Relaxed point defects in MgGeO3 (Pbca)

Each is one defect in a periodic cell, named by the atoms that it adds and removes. Nearby atoms may have rearranged, and its site needn't be the most stable one. Unless it was free, the lattice is the bulk crystal's, which may come from another functional.

One O vacancy (Ge32Mg32O95, charge +2), relaxed in r2SCAN:
159
Lattice="-5.3437 0 8.9467 5.3437 0 8.9467 0 18.8519 0" pbc="T T T"
Mg 0.825 2.332 1.406
Ge 0.181 14.492 1.361
O 0.078 12.745 1.511
O 0.706 17.774 1.555
O 0.868 5.817 1.843
O -0.849 15.148 2.665
O -0.724 8.418 2.93
Mg -0.908 11.575 2.911
O 1.7 1.226 3.01
O -0.088 3.376 3.03
Ge 1.633 18.328 3.026
Ge -0.206 5.118 3.083
Ge 1.017 8.917 3.086
O 0.938 10.705 3.131
O 2.507 3.523 4.312
Mg -0.896 16.553 4.349
O 0.865 17.511 4.343
Mg -1.812 7.116 4.393
O 1.798 8.152 4.415
O -0.89 1.327 4.542
Mg 0.853 2.324 4.548
O -0.158 5.928 4.612
O -1.675 10.902 4.615
O -2.584 15.356 4.565
Mg 1.918 11.647 4.704
Ge -2.877 4.319 5.845
Ge 2.466 4.314 5.849
Mg 1.863 16.597 5.827
Ge -1.665 0.573 5.876
O -2.747 6.064 5.907
O 2.585 6.059 5.9
Mg 0.825 7.092 5.891
O -0.953 8.235 5.923
Ge -0.994 9.985 5.917
O 0.068 15.56 5.941
O -1.743 17.656 5.88
O 1.949 1.049 6.031
O -3.4 1.067 6.032
O 0.744 10.529 6.059
O 0.856 3.621 6.31
O -3.545 13.055 6.284
O 1.72 13.156 6.433
Ge 0.326 14.168 6.917
O -1.811 3.609 7.087
O 3.533 3.609 7.092
O -0.944 12.988 7.099
O -0.727 1.025 7.373
O -1.958 10.489 7.379
O 3.386 10.492 7.362
Ge -4.317 0.539 7.514
Ge 1.022 0.551 7.512
O -0.094 6.067 7.509
Mg -1.849 7.098 7.54
Mg 3.495 7.066 7.528
O -3.634 8.186 7.506
O 1.707 8.187 7.5
Ge -3.683 9.933 7.532
Ge 1.66 9.933 7.529
O -2.569 15.476 7.51
O 2.738 15.48 7.495
Mg -0.899 16.726 7.468
O -4.365 17.621 7.488
O 0.957 17.627 7.512
Ge -0.211 4.32 7.556
Ge -2.561 13.726 7.596
Ge 3.039 13.754 7.569
O 0.224 15.071 8.569
Mg -1.818 2.314 8.85
O -2.823 5.906 8.801
O 2.496 5.898 8.787
O 0.882 10.754 8.831
Mg 4.5 11.639 8.835
O -3.55 1.294 8.857
O 1.788 1.306 8.855
Mg 3.529 2.32 8.853
O -4.425 10.746 8.866
Mg -0.929 11.63 8.857
Mg -4.485 7.086 9.039
Mg 0.84 7.097 9.042
O 4.461 8.078 9.033
Mg -3.551 16.546 9.041
Mg 1.862 16.619 9.032
O 3.602 17.52 9.026
O -0.165 3.516 9.086
O 5.186 3.516 9.09
O -0.9 8.126 9.059
O 2.924 12.932 9.084
O -2.549 12.951 9.144
O -1.76 17.457 9.08
Ge -2.873 5.104 10.332
Ge 2.464 5.109 10.326
O 3.608 10.586 10.342
Mg 1.852 11.697 10.325
O 0.075 12.723 10.327
Ge 0.215 14.442 10.282
O -0.961 1.217 10.391
O 4.38 1.232 10.396
Mg 0.822 2.337 10.352
O -2.755 3.36 10.375
O 2.587 3.367 10.374
Ge 3.68 8.816 10.37
Ge -1.659 8.878 10.411
O -1.727 10.648 10.449
Mg -3.503 11.723 10.414
Ge -1.029 18.321 10.386
Ge 4.327 18.337 10.364
O 1.941 8.342 10.519
O -3.41 8.414 10.548
O 0.703 17.748 10.502
O 1.804 15.178 10.674
O 0.857 5.804 10.789
O -3.567 15.212 10.759
O -0.9 15.235 11.389
O -1.811 5.814 11.577
O 3.539 5.836 11.555
O -1.974 17.784 11.847
O 3.368 17.755 11.804
O 1.709 1.226 11.945
O -0.715 8.376 11.881
Mg -1.852 2.329 12.001
Mg 3.492 2.344 11.99
O -0.089 3.361 11.978
Ge -0.206 5.104 12.037
Ge 1.025 8.879 11.999
O 0.995 10.646 11.966
Mg -0.812 11.724 12.01
O 2.79 12.774 11.953
Ge 2.844 14.522 12.005
Ge -2.477 14.557 12.004
Ge 1.647 18.328 11.965
O -2.675 12.811 12.098
O 0.222 13.021 13.149
O 2.506 3.532 13.251
Mg -1.812 7.104 13.335
O 1.804 8.142 13.348
Mg -0.872 16.625 13.315
O 0.878 17.547 13.295
O -0.892 1.319 13.506
Mg 0.854 2.316 13.498
O -1.703 10.768 13.542
Mg 1.833 11.721 13.506
O -2.459 15.37 13.527
O -0.153 5.908 13.568
Ge 0.235 13.786 14.7
Mg 0.832 7.083 14.837
O 0.069 15.514 14.833
Mg 1.826 16.568 14.804
Ge -1.647 0.561 14.852
O -0.953 8.183 14.886
Ge -0.984 9.929 14.868
O -1.711 17.647 14.877
O 0.737 10.489 15.009
O 0.861 3.616 15.249
O -0.83 12.989 15.905
O -0.71 1.054 16.33
Ge -0.202 4.307 16.501
O -0.08 6.05 16.454
Mg -0.812 16.569 16.453
O 0.119 15.239 17.692

One O vacancy (Ge32Mg32O95, charge +1, atomic moments summing to 0.8 μB), loosely relaxed in r2SCAN:
159
Lattice="-5.3437 0 8.9467 5.3437 0 8.9467 0 18.8519 0" pbc="T T T"
Mg 0.82 2.32 1.41
Ge 0.201 14.51 1.378
O 0.083 12.76 1.505
O 0.698 17.775 1.57
O 0.868 5.816 1.844
O -0.825 15.141 2.699
O -0.72 8.413 2.911
Mg -0.907 11.59 2.902
O 1.695 1.22 3.016
O -0.09 3.371 3.033
Ge 1.625 18.316 3.044
Ge -0.207 5.114 3.083
Ge 1.019 8.921 3.067
O 0.94 10.705 3.106
O 2.501 3.526 4.31
Mg -1.814 7.122 4.383
O 1.791 8.136 4.391
Mg -0.866 16.493 4.417
O 0.86 17.515 4.37
O -0.895 1.329 4.554
Mg 0.854 2.312 4.556
O -0.163 5.924 4.612
O -1.685 10.876 4.594
O -2.585 15.354 4.578
Mg 1.94 11.64 4.661
Ge -2.88 4.319 5.844
Ge 2.464 4.316 5.848
Ge -1.66 0.553 5.886
O -2.752 6.065 5.9
O 2.583 6.062 5.895
Mg 0.822 7.1 5.886
O -0.964 8.227 5.915
Ge -0.998 9.983 5.908
Mg 1.843 16.566 5.863
O -1.737 17.643 5.907
O -3.393 1.068 6.038
O 1.952 1.061 6.038
O 0.744 10.49 6.034
O 0.07 15.507 6.001
O 1.852 13.067 6.11
O 0.854 3.625 6.311
O -3.532 13.051 6.275
Ge 0.472 14.101 6.989
O -1.814 3.618 7.09
O 3.529 3.616 7.094
O -0.921 12.985 7.062
O 3.39 10.482 7.343
O -0.721 1.046 7.37
O -1.956 10.48 7.374
Ge -4.322 0.536 7.515
Ge 1.023 0.547 7.515
O -0.093 6.069 7.506
Mg -1.85 7.103 7.532
Mg 3.494 7.072 7.523
O -3.636 8.189 7.5
O 1.71 8.19 7.497
Ge -3.684 9.942 7.526
Ge 1.659 9.942 7.515
Ge 2.921 13.687 7.483
O -2.601 15.487 7.506
O 2.775 15.461 7.496
Mg -0.895 16.669 7.507
O -4.382 17.626 7.491
O 0.957 17.635 7.512
Ge -0.212 4.322 7.559
Ge -2.506 13.739 7.554
O 0.082 15.279 8.727
O -2.826 5.906 8.797
O 2.496 5.897 8.785
O 0.875 10.753 8.819
Mg -0.913 11.685 8.837
Mg 4.508 11.691 8.808
O -5.2 15.297 8.79
O -3.56 1.314 8.851
O 1.78 1.323 8.852
Mg -1.817 2.305 8.851
Mg 3.53 2.306 8.855
O -4.433 10.745 8.861
Mg -4.481 7.096 9.036
Mg 0.846 7.107 9.038
O -0.9 8.117 9.049
O 4.46 8.074 9.028
O 2.899 12.898 9.039
Mg -3.553 16.547 9.043
Mg 1.836 16.57 9.023
O 3.573 17.519 9.036
O -0.171 3.524 9.094
O 5.178 3.519 9.098
O -2.546 12.959 9.105
O -1.803 17.522 9.067
Ge -2.874 5.102 10.329
Ge 2.464 5.106 10.324
O 3.614 10.6 10.326
Mg 1.846 11.736 10.302
O 0.073 12.772 10.335
Ge 0.189 14.507 10.319
O -0.964 1.225 10.399
O 4.374 1.222 10.401
Mg 0.819 2.329 10.356
O -2.76 3.359 10.377
O 2.586 3.364 10.377
Ge 3.683 8.836 10.354
Ge -1.651 8.895 10.391
O -1.716 10.66 10.421
Mg -3.492 11.751 10.383
Ge -1.038 18.323 10.39
Ge 4.312 18.319 10.376
O 1.948 8.344 10.51
O -3.4 8.414 10.534
O 0.693 17.759 10.515
O 1.818 15.182 10.7
O 0.859 5.803 10.79
O -3.541 15.213 10.785
O -0.872 15.233 11.53
O -1.81 5.811 11.572
O 3.539 5.829 11.554
O 3.367 17.754 11.83
O -0.708 8.372 11.857
O 1.002 10.656 11.948
O -1.978 17.793 11.856
O 1.708 1.221 11.951
Mg -1.856 2.321 12.004
Mg 3.49 2.33 11.995
O -0.09 3.359 11.981
Ge -0.206 5.102 12.036
Ge 1.028 8.892 11.986
Mg -0.804 11.744 11.991
O 2.794 12.778 11.956
Ge 2.855 14.529 12.015
Ge 1.643 18.317 11.977
O -2.651 12.8 12.054
Ge -2.476 14.55 12.051
O 0.198 12.988 13.193
O 2.502 3.531 13.251
Mg -1.811 7.111 13.325
O 1.795 8.133 13.331
Mg -0.873 16.599 13.326
O 0.871 17.556 13.317
O -0.896 1.327 13.514
Mg 0.856 2.303 13.503
O -1.695 10.716 13.491
Mg 1.834 11.739 13.504
O -0.158 5.905 13.567
O -2.487 15.387 13.554
Ge 0.225 13.769 14.74
Mg 0.829 7.089 14.832
Ge -0.984 9.926 14.849
O 0.072 15.504 14.838
Mg 1.824 16.555 14.818
Ge -1.649 0.549 14.855
O -0.953 8.176 14.878
O -1.716 17.642 14.885
O 0.738 10.48 14.997
O 0.859 3.617 15.255
O -0.812 13.017 15.984
O -0.712 1.065 16.328
Ge -0.205 4.307 16.505
O -0.08 6.05 16.454
Mg -0.823 16.536 16.468

One Mg vacancy (Ge32Mg31O96, charge -2), loosely relaxed in r2SCAN:
159
Lattice="-5.3437 0 8.9467 5.3437 0 8.9467 0 18.8519 0" pbc="T T T"
O 0.087 12.782 1.438
Ge 0.211 14.529 1.388
Mg 0.829 2.332 1.456
O 0.684 17.744 1.606
O 0.862 5.868 1.88
O -0.844 15.204 2.652
O -0.126 3.394 2.904
O -0.72 8.39 2.916
O 0.964 10.654 3.032
Mg -1.772 2.304 3.074
Ge -0.208 5.088 3.102
Ge 1.021 8.89 3.05
Mg -0.821 11.748 3.068
Ge 1.633 18.369 3.065
O 0.168 12.941 4.336
O -1.017 1.04 4.36
Mg -1.822 7.099 4.381
O 1.773 8.115 4.392
Mg -0.867 16.597 4.395
O 0.917 17.492 4.371
O -0.174 5.917 4.629
O -1.781 10.759 4.585
Mg 1.808 11.729 4.58
O -2.502 15.313 4.649
Ge -1.643 0.516 5.839
Ge -2.851 4.307 5.847
Ge 2.445 4.301 5.782
O -2.77 6.061 5.897
Mg 0.81 7.076 5.91
O -0.979 8.198 5.937
Ge -1.035 9.95 5.913
Ge 0.207 13.757 5.864
O 0.09 15.494 5.915
Mg -3.49 16.547 5.904
Mg 1.857 16.561 5.895
O -3.391 1.049 6.032
O 2.555 6.071 5.959
O -1.722 17.595 5.974
O 2.035 1.039 6.058
O 0.698 10.486 6.059
O 0.902 3.628 6.344
O -3.535 13.04 6.338
O 1.805 13.042 6.34
O 3.527 3.609 7.053
O -1.799 3.652 7.118
O -0.863 13.045 7.105
O -0.714 1.072 7.312
O -1.976 10.487 7.381
O 3.369 10.49 7.382
Ge -4.294 0.542 7.518
Ge 1.03 0.577 7.457
O -0.106 6.074 7.537
Mg -1.867 7.08 7.543
Mg 3.464 7.062 7.543
O -3.655 8.198 7.493
O 1.688 8.201 7.52
Ge -3.71 9.95 7.521
Ge 1.635 9.951 7.531
O -2.589 15.486 7.54
O 2.755 15.494 7.523
Mg -0.828 16.569 7.548
O -4.371 17.625 7.509
O 0.957 17.648 7.488
Ge -0.16 4.316 7.556
Ge -2.464 13.75 7.579
Ge 2.878 13.756 7.575
O -3.539 1.331 8.846
O 1.765 1.321 8.837
Mg 3.526 2.305 8.84
O -2.883 5.923 8.786
O 2.497 5.92 8.848
O -5.179 15.314 8.795
O 0.167 15.33 8.792
Mg -1.803 2.32 8.856
O -4.458 10.755 8.851
O 0.889 10.764 8.857
Mg -0.864 11.726 8.863
Mg 4.479 11.727 8.859
Mg -4.516 7.095 9.035
O 4.443 8.114 9.041
Mg 1.796 16.603 9.038
O 3.568 17.518 9.034
O -0.157 3.537 9.103
O 5.193 3.505 9.051
Mg 0.838 7.086 9.07
O -0.895 8.119 9.051
O -2.506 12.933 9.105
O 2.842 12.946 9.105
Mg -3.544 16.579 9.066
O -1.788 17.519 9.074
Mg 0.826 2.318 10.35
Ge -2.9 5.132 10.332
Ge 0.211 14.54 10.329
O -0.95 1.233 10.387
O 4.37 1.208 10.361
O -2.747 3.399 10.355
O 2.586 3.36 10.374
Ge 2.45 5.099 10.377
Ge -1.648 8.888 10.396
Ge 3.689 8.888 10.384
O -1.705 10.653 10.411
O 3.634 10.651 10.406
Mg -3.493 11.741 10.371
Mg 1.851 11.753 10.371
O 0.087 12.792 10.383
Ge -1.048 18.337 10.406
Ge 4.314 18.312 10.379
O -3.392 8.396 10.516
O 1.95 8.38 10.528
O 0.683 17.767 10.535
O 0.85 5.801 10.842
O -3.518 15.204 10.79
O 1.822 15.216 10.791
O -1.765 5.934 11.453
O 3.527 5.843 11.59
O -0.849 15.211 11.593
O -3.544 1.211 11.801
O 3.336 17.697 11.792
O 1.694 1.219 11.934
O -0.717 8.41 11.881
O -1.968 17.757 11.868
O -0.063 3.347 11.963
Ge -0.28 5.075 12.048
Ge 1.023 8.898 12.007
O 0.973 10.662 11.975
Mg -0.821 11.746 12.014
O -2.585 12.784 11.999
O 2.761 12.79 11.997
Ge 1.644 18.322 11.985
Mg -1.918 2.346 12.064
Ge -2.462 14.532 12.056
Ge 2.883 14.538 12.052
O -2.516 3.905 13.11
O 2.546 3.505 13.264
O 1.787 8.131 13.347
O 0.17 12.942 13.279
Mg -0.862 16.572 13.325
O 0.904 17.515 13.324
Mg -1.853 7.067 13.357
O -0.875 1.32 13.519
Mg 0.877 2.297 13.488
O -1.785 10.762 13.533
Mg 1.811 11.731 13.522
O -0.183 5.933 13.552
O -2.493 15.3 13.603
Mg 0.805 7.08 14.83
Ge 0.209 13.749 14.81
Ge -1.619 0.527 14.861
O -0.982 8.197 14.886
Ge -1.04 9.947 14.859
O 0.095 15.488 14.859
O -1.67 17.607 14.881
O 0.694 10.489 14.999
O 0.868 3.635 15.223
O -0.865 13.046 16.049
O -0.684 1.048 16.333
O -0.107 6.056 16.449
Ge -0.224 4.301 16.468
Mg -0.817 16.548 16.485

One Mg vacancy (Ge32Mg31O96, charge -1, atomic moments summing to 0.8 μB), loosely relaxed in r2SCAN:
159
Lattice="-5.3437 0 8.9467 5.3437 0 8.9467 0 18.8519 0" pbc="T T T"
Mg 0.847 2.301 1.442
O 0.083 12.785 1.439
Ge 0.211 14.531 1.385
O 0.695 17.754 1.596
O 0.855 5.845 1.865
O -0.85 15.217 2.64
O -0.13 3.393 2.897
O -0.723 8.375 2.91
Mg -1.81 2.31 3.038
Ge 1.015 8.894 3.049
O 0.958 10.654 3.029
Ge -0.213 5.113 3.101
Mg -0.825 11.75 3.068
Ge 1.646 18.358 3.058
O 0.164 12.945 4.334
O -0.997 1.101 4.392
Mg -1.826 7.116 4.384
O 1.763 8.105 4.386
Mg -0.851 16.562 4.385
O 0.906 17.515 4.375
O -0.178 5.904 4.639
O -1.788 10.751 4.579
Mg 1.806 11.73 4.577
O -2.498 15.32 4.64
Ge 2.429 4.305 5.834
Ge -1.645 0.515 5.879
Ge -2.85 4.31 5.859
O -2.772 6.06 5.893
O 2.556 6.067 5.946
Mg 0.808 7.094 5.909
O -0.981 8.2 5.934
Ge -1.037 9.956 5.913
Ge 0.208 13.753 5.864
O 0.093 15.493 5.913
Mg -3.488 16.533 5.896
Mg 1.86 16.553 5.892
O -1.707 17.605 5.946
O -3.377 1.054 6.035
O 2.049 1.05 6.069
O 0.697 10.487 6.055
O -3.533 13.043 6.331
O 1.808 13.044 6.335
O 0.888 3.625 6.363
O -1.8 3.65 7.13
O 3.539 3.608 7.064
O -0.861 13.047 7.107
O -0.691 1.089 7.306
O -1.976 10.487 7.382
O 3.369 10.49 7.383
Ge -4.291 0.533 7.52
Ge 1.053 0.567 7.466
O -0.106 6.082 7.536
Mg -1.869 7.096 7.54
Mg 3.467 7.081 7.54
O -3.657 8.201 7.489
O 1.691 8.205 7.511
Ge -3.711 9.957 7.52
Ge 1.635 9.959 7.527
O -2.583 15.489 7.53
O 2.757 15.495 7.522
Mg -0.819 16.553 7.544
O -4.363 17.622 7.501
O 0.96 17.646 7.487
Ge -0.172 4.329 7.576
Ge -2.465 13.748 7.575
Ge 2.877 13.755 7.575
O -3.53 1.33 8.839
O 1.77 1.322 8.848
Mg 3.53 2.291 8.834
O -2.885 5.916 8.776
O 2.492 5.913 8.825
O -5.174 15.321 8.794
O 0.168 15.332 8.796
Mg -1.795 2.32 8.858
O -4.462 10.751 8.854
O 0.884 10.758 8.858
Mg -0.867 11.729 8.864
Mg 4.477 11.73 8.86
Mg -4.509 7.118 9.035
O 4.437 8.108 9.044
Mg 1.8 16.585 9.035
O 3.566 17.52 9.041
O -0.152 3.542 9.119
O 5.199 3.495 9.067
Mg 0.841 7.113 9.06
O -0.904 8.112 9.053
O -2.51 12.941 9.105
O 2.837 12.95 9.108
Mg -3.533 16.565 9.059
O -1.782 17.532 9.056
Ge -2.898 5.124 10.317
Ge 0.211 14.536 10.331
O -0.946 1.229 10.388
O 4.376 1.213 10.37
Mg 0.824 2.313 10.355
O -2.748 3.389 10.365
O 2.589 3.364 10.375
Ge 2.45 5.106 10.357
Ge -1.655 8.893 10.393
Ge 3.685 8.894 10.382
O -1.711 10.655 10.411
O 3.632 10.654 10.407
Mg -3.498 11.746 10.369
Mg 1.847 11.752 10.369
O 0.084 12.792 10.384
Ge -1.04 18.329 10.397
Ge 4.325 18.31 10.375
O -3.396 8.384 10.519
O 1.949 8.375 10.527
O 0.695 17.776 10.528
O 0.854 5.809 10.827
O -3.52 15.212 10.791
O 1.819 15.226 10.795
O -1.787 5.896 11.481
O 3.518 5.825 11.593
O -0.851 15.216 11.59
O -3.554 1.208 11.815
O 3.365 17.76 11.83
O 1.702 1.224 11.945
O -0.722 8.391 11.872
O -1.958 17.76 11.862
Mg -1.902 2.305 12.043
O -0.081 3.357 11.982
Ge -0.261 5.094 12.034
Ge 1.015 8.898 12
O 0.965 10.658 11.973
Mg -0.826 11.747 12.014
O -2.589 12.785 11.998
O 2.756 12.789 11.997
Ge 2.882 14.534 12.047
Ge 1.642 18.32 11.985
Ge -2.462 14.531 12.052
O -2.597 3.833 13.137
O 2.562 3.485 13.284
O 1.77 8.111 13.336
O 0.164 12.943 13.277
Mg -0.856 16.558 13.325
O 0.905 17.524 13.327
Mg -1.849 7.096 13.35
O -0.866 1.321 13.518
Mg 0.876 2.299 13.501
O -1.791 10.752 13.528
Mg 1.807 11.73 13.521
O -0.201 5.909 13.564
O -2.5 15.313 13.593
Mg 0.802 7.088 14.832
Ge 0.206 13.745 14.809
Ge -1.611 0.52 14.857
O -0.983 8.196 14.883
Ge -1.04 9.951 14.858
O 0.095 15.486 14.856
O -1.667 17.606 14.879
O 0.694 10.488 14.997
O 0.873 3.631 15.241
O -0.864 13.048 16.054
O -0.674 1.052 16.328
Ge -0.212 4.31 16.484
O -0.107 6.058 16.456
Mg -0.815 16.537 16.483

One interstitial O atom (Ge32Mg32O97, charge -2), loosely relaxed in r2SCAN:
161
Lattice="-5.3437 0 8.9467 5.3437 0 8.9467 0 18.8519 0" pbc="T T T"
O 0.078 12.777 1.44
Ge 0.214 14.515 1.386
O 0.724 17.809 1.592
O 0.882 5.905 1.817
O -0.862 15.228 2.622
O -0.771 8.399 2.909
O 1.74 1.25 3.05
Ge -0.176 5.16 3.034
Ge 0.982 8.912 3.013
Mg -1.806 2.38 3.098
O -0.024 3.411 3.105
O 0.907 10.677 3.057
Mg -0.846 11.749 3.066
Ge 1.661 18.35 3.061
O 1.761 8.102 4.323
O 0.142 12.979 4.326
Mg -1.854 7.115 4.355
Mg -0.844 16.563 4.391
O 0.915 17.528 4.384
O 2.656 3.406 4.484
O -0.823 1.336 4.603
Mg 0.928 2.376 4.633
O -0.195 5.93 4.586
O -1.812 10.763 4.552
Mg 1.774 11.721 4.573
O -2.477 15.332 4.644
Mg 0.813 7.086 5.836
Ge -1.593 0.55 5.932
Ge -2.833 4.337 5.92
O -2.743 6.091 5.922
O 2.568 6.056 5.897
O -0.993 8.213 5.876
Ge -1.063 9.964 5.886
Ge 0.192 13.757 5.87
O 0.102 15.505 5.921
Mg -3.471 16.528 5.909
Mg 1.873 16.539 5.902
O -1.676 17.635 5.946
Ge 2.669 4.303 5.969
O 0.664 10.506 6.046
O 2.006 1.03 6.067
O -3.335 1.05 6.064
O -3.541 13.053 6.313
O 1.806 13.07 6.324
O 1.02 3.624 6.406
O -1.657 3.563 7.019
O -0.864 13.054 7.115
O 3.742 3.714 7.23
O -2.041 10.559 7.304
O -0.662 1.041 7.417
O 1.711 8.209 7.428
O 3.345 10.503 7.362
Ge -4.277 0.548 7.539
Ge 1.078 0.535 7.549
O -0.111 6.082 7.48
Mg 3.437 7.084 7.516
Mg -1.819 7.17 7.536
O -3.638 8.21 7.484
Ge -3.742 9.968 7.495
Ge 1.603 9.955 7.514
O -2.57 15.472 7.541
O 2.773 15.506 7.527
O -4.344 17.632 7.516
O 0.995 17.624 7.525
Ge -0.113 4.333 7.564
Ge -2.474 13.717 7.585
Ge 2.867 13.76 7.579
Mg -0.803 16.529 7.552
O -3.505 5.104 8.448
O -0.67 8.57 8.748
O 2.396 5.922 8.79
O -4.505 10.787 8.802
O 0.95 10.877 8.807
O -5.16 15.331 8.805
O 0.189 15.321 8.807
O 1.833 1.333 8.878
O -3.528 1.35 8.87
Mg -1.801 2.401 8.882
Mg 3.569 2.4 8.859
Mg -0.91 11.586 8.893
Mg 4.443 11.728 8.852
Mg -4.534 7.147 9.014
Mg 0.787 7.174 8.995
O 4.391 8.142 9.018
O -0.118 3.56 9.118
O -2.523 12.905 9.112
O 2.842 13.008 9.137
Mg -3.515 16.548 9.065
Mg 1.828 16.55 9.072
O -1.759 17.518 9.069
O 3.585 17.524 9.078
O 5.141 3.528 9.269
O -2.061 6.761 9.537
Ge -2.84 5.216 10.177
Ge -1.723 8.643 10.171
Ge 2.4 5.132 10.331
Ge 0.204 14.502 10.333
O -0.941 1.243 10.403
O 4.399 1.248 10.441
Mg 0.849 2.342 10.387
Mg -4.458 2.383 10.418
O -2.687 3.426 10.42
O 2.574 3.39 10.415
O -3.579 8.529 10.403
Ge 3.657 8.907 10.373
O -1.766 10.501 10.394
O 3.608 10.672 10.403
Mg -3.508 11.653 10.362
Mg 1.834 11.752 10.369
O 0.051 12.764 10.395
Ge -1.011 18.343 10.389
Ge 4.33 18.352 10.4
O 1.922 8.38 10.473
O 0.725 17.81 10.543
O 0.795 5.823 10.819
O -3.53 15.221 10.812
O 1.795 15.229 10.825
O 3.531 5.825 11.526
O -0.864 15.22 11.571
O -0.761 8.24 11.713
O -1.961 5.599 11.784
Ge 0.933 8.841 11.932
O -1.951 17.801 11.857
O 3.396 17.793 11.869
O 1.746 1.241 12.002
Mg -1.805 2.367 12.021
O -0.029 3.351 12.011
O 0.914 10.611 11.953
Mg -0.879 11.651 11.972
O -2.607 12.768 11.987
O 2.726 12.792 11.999
Ge 1.663 18.343 12.02
Ge -0.273 5.09 12.062
Ge -2.459 14.506 12.051
Ge 2.882 14.532 12.055
O 2.549 3.545 13.315
Mg -1.847 7.069 13.3
O 1.722 8.092 13.278
O 0.119 12.92 13.267
Mg -0.847 16.549 13.332
O 0.916 17.507 13.332
O -0.809 1.266 13.514
O -1.83 10.747 13.517
Mg 1.76 11.683 13.5
Mg 0.894 2.363 13.559
O -0.153 5.888 13.592
O -2.491 15.322 13.58
Mg 0.79 7.085 14.835
O -0.997 8.202 14.827
Ge -1.075 9.948 14.843
Ge 0.192 13.733 14.795
Ge -1.596 0.535 14.861
O 0.101 15.483 14.855
O -1.676 17.62 14.887
O 0.663 10.484 14.969
O 0.922 3.617 15.333
O -0.873 13.061 16.059
O -0.674 1.04 16.346
O -0.194 6.148 16.431
Mg -0.801 16.541 16.496
Ge 0.15 4.438 16.765

One interstitial O atom (Ge32Mg32O97, charge -1, atomic moments summing to 0.9 μB), loosely relaxed in r2SCAN:
161
Lattice="-5.3437 0 8.9467 5.3437 0 8.9467 0 18.8519 0" pbc="T T T"
O 0.087 12.803 1.44
Ge 0.209 14.545 1.392
Mg 0.823 2.308 1.492
O 0.708 17.803 1.598
O 0.841 5.799 1.761
O -0.86 15.24 2.639
O -0.703 8.392 2.896
O 0.957 10.684 3.032
O 1.708 1.224 3.085
Mg -1.847 2.357 3.092
O -0.063 3.385 3.115
Ge -0.191 5.128 3.052
Ge 1.029 8.925 3.051
Mg -0.824 11.768 3.062
Ge 1.646 18.327 3.074
O 0.162 12.971 4.33
O 2.618 3.482 4.436
Mg -1.82 7.101 4.371
O 1.795 8.132 4.375
Mg -0.863 16.571 4.404
O 0.899 17.508 4.394
O -0.855 1.331 4.597
Mg 0.9 2.371 4.641
O -0.141 5.947 4.578
O -1.787 10.772 4.562
Mg 1.809 11.747 4.575
O -2.495 15.33 4.653
Ge -1.623 0.559 5.932
Ge -2.864 4.304 5.878
O -2.744 6.064 5.932
O 2.616 6.075 5.915
Mg 0.852 7.088 5.867
O -0.949 8.228 5.891
Ge -1.023 9.984 5.892
Ge 0.206 13.764 5.866
O 0.091 15.505 5.925
Mg 1.86 16.542 5.909
Mg -3.485 16.552 5.904
O -1.697 17.644 5.946
Ge 2.651 4.316 5.955
O 0.708 10.513 6.044
O 1.98 1.042 6.068
O -3.364 1.066 6.064
O -3.531 13.061 6.328
O 1.812 13.066 6.329
O 1.036 3.624 6.428
O -1.593 3.499 6.829
O -0.86 13.067 7.112
O 3.712 3.703 7.217
O -0.7 1.032 7.425
O -3.632 8.255 7.449
O -1.966 10.531 7.353
O 3.374 10.51 7.364
Ge -4.309 0.548 7.53
Ge 1.039 0.538 7.543
Ge -0.157 4.328 7.53
O -0.09 6.083 7.485
Mg 3.516 7.074 7.54
Mg -1.806 7.196 7.46
O 1.713 8.213 7.48
Ge -3.703 10.005 7.489
Ge 1.643 9.965 7.515
O -2.581 15.506 7.527
O 2.766 15.504 7.532
O -4.368 17.637 7.51
O 0.983 17.628 7.518
Ge -2.467 13.764 7.575
Ge 2.879 13.762 7.576
Mg -0.815 16.552 7.551
O -3.419 4.479 8.408
O 2.477 5.938 8.81
O -4.449 10.791 8.832
O 0.904 10.791 8.837
O -5.166 15.338 8.802
O 0.177 15.334 8.801
O -3.572 1.337 8.874
O 1.781 1.345 8.872
Mg -1.873 2.396 8.879
Mg 3.523 2.358 8.864
Mg -0.858 11.743 8.857
Mg 4.48 11.741 8.854
O -2.598 6.35 9.033
Mg 0.845 7.133 9.027
Mg -4.469 7.219 9.043
O 4.449 8.163 9.027
O -0.824 8.258 8.977
O -0.238 3.589 9.104
O -2.503 12.971 9.112
O 2.843 12.971 9.114
Mg -3.53 16.57 9.058
Mg 1.817 16.564 9.064
O -1.775 17.52 9.07
O 3.572 17.524 9.075
O 5.094 3.483 9.264
Ge -2.925 5.025 10.199
Ge 2.435 5.124 10.338
Ge -1.642 8.918 10.348
Ge 0.209 14.543 10.339
O -0.968 1.238 10.404
O 4.36 1.228 10.449
Mg 0.792 2.357 10.362
O 2.54 3.382 10.396
Ge 3.695 8.917 10.378
O -1.704 10.681 10.404
O 3.637 10.679 10.406
Mg -3.493 11.759 10.364
Mg 1.85 11.758 10.364
O 0.089 12.8 10.389
Ge -1.027 18.339 10.39
Ge 4.312 18.331 10.41
O -2.737 3.304 10.547
O -3.392 8.45 10.508
O 1.963 8.391 10.513
O 0.708 17.801 10.54
O 0.827 5.829 10.794
O -3.532 15.244 10.812
O 1.811 15.243 10.813
O -1.892 5.737 11.554
O 3.532 5.826 11.56
O -0.859 15.241 11.584
O -0.717 8.362 11.815
O -1.963 17.795 11.862
O 3.371 17.784 11.875
O 1.708 1.242 11.986
O -0.08 3.362 11.985
Ge -0.275 5.102 12.01
Ge 1.017 8.888 11.987
O 0.957 10.653 11.967
Mg -0.826 11.755 12.008
O -2.588 12.804 11.997
O 2.753 12.804 11.995
Ge 1.642 18.343 12.012
Mg -1.829 2.316 12.06
Ge -2.462 14.545 12.055
Ge 2.88 14.547 12.057
O 2.493 3.571 13.243
Mg -1.828 7.098 13.306
O 1.779 8.104 13.32
O 0.163 12.967 13.268
Mg -0.856 16.567 13.342
O 0.899 17.522 13.336
O -0.846 1.278 13.526
Mg 0.859 2.359 13.521
O -0.184 5.925 13.535
O -1.789 10.764 13.513
Mg 1.801 11.736 13.508
O -2.493 15.33 13.596
Mg 0.809 7.071 14.836
Ge -1.037 9.96 14.842
Ge 0.208 13.759 14.807
Ge -1.627 0.534 14.87
O -0.963 8.21 14.858
O 0.095 15.501 14.866
O -1.697 17.624 14.894
O 0.69 10.531 14.975
O 0.849 3.617 15.224
O -0.86 13.064 16.054
O -0.707 1.045 16.35
O -0.051 6.103 16.512
Mg -0.814 16.549 16.498
Ge 0.086 4.339 16.716
